Relaxed structures: P-62m Pd2Si(11-21) on F-43m ZnTe(110)

2 cells of Pd2Si(11-21) on 4 of ZnTe(110), with [1-213] along [1-1-2]; the film is strained by +1.4% and −3.1% in the plane and +1.0% along its normal. The learned potential PET-MAD placed the film on the substrate, for up to three pairs of terminations. DFT then relaxed up to 6 Å on each side of the interface, with the rest of the substrate held and the rest of the film rigid, and the same atoms of each slab alone.

The strained slab of P-62m Pd2Si(11-21) alone (60 Pd and 30 Si atoms), relaxed in r2SCAN+rVV10:
90
Lattice="4.303 6.0853 0 -12.909 6.0853 0 0 0 24" pbc="T T F"
Pd -0.846 2.29 6.845
Si -5.553 3.726 6.792
Si -1.866 4.872 6.824
Pd -7.301 5.333 6.845
Si -12.008 6.769 6.793
Pd -0.917 7.149 6.812
Si -8.321 7.914 6.824
Pd -7.372 10.191 6.812
Pd 3.229 5.505 7.142
Pd -4.123 5.785 7.095
Pd -3.226 8.547 7.141
Pd -10.576 8.828 7.096
Pd 0.448 4.76 7.254
Pd -6.007 7.803 7.254
Si 1.429 6.928 7.362
Si -5.025 9.97 7.362
Pd -3.415 3.16 7.617
Pd -9.87 6.202 7.617
Si -2.46 6.823 8.73
Si -8.915 9.865 8.73
Si 0.441 2.884 8.806
Si -6.014 5.926 8.806
Pd -5.789 3.136 9.224
Pd -12.243 6.178 9.224
Pd -1.458 4.413 9.273
Pd -7.913 7.456 9.273
Pd -1.633 1.607 9.44
Pd -8.087 4.65 9.44
Pd -0.091 6.845 9.477
Pd -6.545 9.888 9.477
Pd 2.007 4.968 9.633
Pd -4.447 8.011 9.633
Pd -4.015 5.295 9.928
Pd -10.469 8.338 9.928
Si -3.472 2.963 10.091
Si -9.927 6.006 10.091
Si -0.217 5.312 11.313
Si 3.361 6.318 11.298
Si -6.671 8.355 11.313
Si -3.093 9.36 11.298
Pd 0.114 2.761 11.372
Pd -6.34 5.804 11.372
Pd -2.17 6.943 11.421
Pd -8.625 9.985 11.421
Pd -5.093 3.309 11.903
Pd -2.247 4.115 11.891
Pd -11.548 6.351 11.903
Pd -8.701 7.158 11.891
Pd 1.227 7.471 11.953
Pd -5.227 10.514 11.953
Pd 1.811 4.811 12.418
Pd -4.644 7.854 12.418
Si -4.107 5.49 12.454
Si -10.561 8.533 12.454
Si -1.549 2.619 13.615
Si -8.003 5.661 13.615
Si -0.845 7.693 13.601
Si -7.299 10.735 13.601
Pd -0.556 5.115 13.883
Pd 3.732 6.3 13.941
Pd -7.011 8.158 13.883
Pd -2.723 9.342 13.941
Pd 0.74 2.668 14.232
Pd -5.715 5.71 14.232
Pd -3.648 3.819 14.348
Pd -2.867 6.529 14.25
Pd -10.102 6.862 14.348
Pd -9.322 9.572 14.25
Pd 1.189 7.197 14.695
Pd -5.266 10.24 14.695
Si 1.726 4.867 14.91
Si -4.729 7.91 14.91
Pd -1.334 2.813 16.113
Pd -7.788 5.856 16.113
Pd -1.187 7.751 16.102
Pd -7.641 10.794 16.102
Si 0.61 1.2 16.178
Si -5.845 4.243 16.178
Si -2.216 5.237 16.196
Si -8.671 8.28 16.196
Pd 2.057 3.227 16.625
Pd -4.397 6.27 16.625
Pd 0.1 5.291 16.674
Pd 2.901 6.064 16.689
Pd -6.355 8.334 16.674
Pd -3.553 9.107 16.689
Si 1.052 7.47 17.113
Si -5.402 10.513 17.113
Pd -3.776 3.646 17.154
Pd -10.231 6.689 17.154
